Relaxed structures: Rh(111) on AlF3(10−10) (rhombohedral trifluoride structure)

The metal film is strained to fit the substrate, and the learned potential PET-MAD placed it. DFT then relaxed the substrate's upper half and the film's two nearest planes, with the rest of the film rigid.

The substrate's slab alone (12 Al and 36 F atoms), relaxed in r2SCAN+rVV10:
48
Lattice="-1.7228 4.4818 0 -11.6597 -4.4818 0 0 0 29.3653" pbc="T T F"
F -9.545 -3.097 5.5
F -5.054 2.615 5.503
F -7.877 0.176 6.797
F -1.625 1.316 6.797
Al -4.026 -1.445 6.904
F -11.884 -1.04 6.922
F -5.413 -0.468 6.921
Al -11.508 0.614 6.903
F -10.993 -3.19 7.902
F -6.192 1.727 7.905
F -3.051 -0.632 8.058
Al -6.809 -0.006 8.078
F -10.241 0.665 8.059
Al -0.953 2.166 8.077
F -7.124 -1.751 8.369
F -2.355 3.251 8.37
F -8.015 0.495 9.309
F -1.512 0.986 9.309
Al -7.773 -2.988 9.477
F -11.724 -1.414 9.477
Al -1.943 -0.747 9.477
F -5.545 -0.08 9.477
F -9.263 -2.014 9.749
F -4.12 2.014 9.749
F -3.298 -0.234 10.573
F -10.159 0.207 10.574
Al -10.625 -1.525 10.839
Al -4.804 0.74 10.839
F -7.009 -2.167 10.921
F -2.55 3.638 10.921
F -11.042 -3.253 11.028
F -6.271 1.743 11.029
F -11.916 -1.035 11.966
F -5.435 -0.489 11.967
Al -11.584 -4.424 12.291
F -9.495 -1.622 12.252
F -4.03 1.567 12.253
Al -7.46 2.249 12.292
F -8.069 0.512 12.481
F -1.541 0.941 12.481
F -7.135 -1.77 13.45
Al -8.546 -0.825 13.435
Al -2.79 1.614 13.435
F -2.378 3.263 13.448
F -10.879 -3.576 13.551
F -6.369 2.093 13.553
F -9.278 -0.429 14.822
F -3.068 0.842 14.829

The strained film alone (40 Rh atoms), relaxed in r2SCAN+rVV10:
40
Lattice="-1.7228 4.4818 0 -11.6597 -4.4818 0 0 0 29.3653" pbc="T T F"
Rh -12.055 -2.774 17.123
Rh -9.723 -1.878 17.123
Rh -7.391 -0.982 17.123
Rh -11.75 -0.085 17.123
Rh -5.059 -0.085 17.123
Rh -9.418 0.811 17.123
Rh -2.727 0.811 17.123
Rh -7.086 1.707 17.123
Rh -4.754 2.604 17.123
Rh -2.423 3.5 17.123
Rh -10.575 -3.151 19.309
Rh -8.243 -2.255 19.309
Rh -12.603 -1.359 19.309
Rh -5.912 -1.359 19.309
Rh -10.271 -0.462 19.309
Rh -3.58 -0.462 19.309
Rh -7.939 0.434 19.309
Rh -1.248 0.434 19.309
Rh -5.607 1.33 19.309
Rh -3.275 2.227 19.309
Rh -11.127 -1.719 21.482
Rh -8.795 -0.823 21.482
Rh -13.154 0.073 21.482
Rh -6.463 0.073 21.482
Rh -10.822 0.97 21.482
Rh -4.131 0.97 21.482
Rh -8.49 1.866 21.482
Rh -1.799 1.866 21.482
Rh -6.158 2.763 21.482
Rh -3.826 3.659 21.482
Rh -12.006 -2.915 23.669
Rh -9.674 -2.018 23.669
Rh -7.342 -1.122 23.669
Rh -11.701 -0.225 23.669
Rh -5.01 -0.225 23.669
Rh -9.369 0.671 23.669
Rh -2.678 0.671 23.669
Rh -7.037 1.567 23.669
Rh -4.705 2.464 23.669
Rh -2.373 3.36 23.669
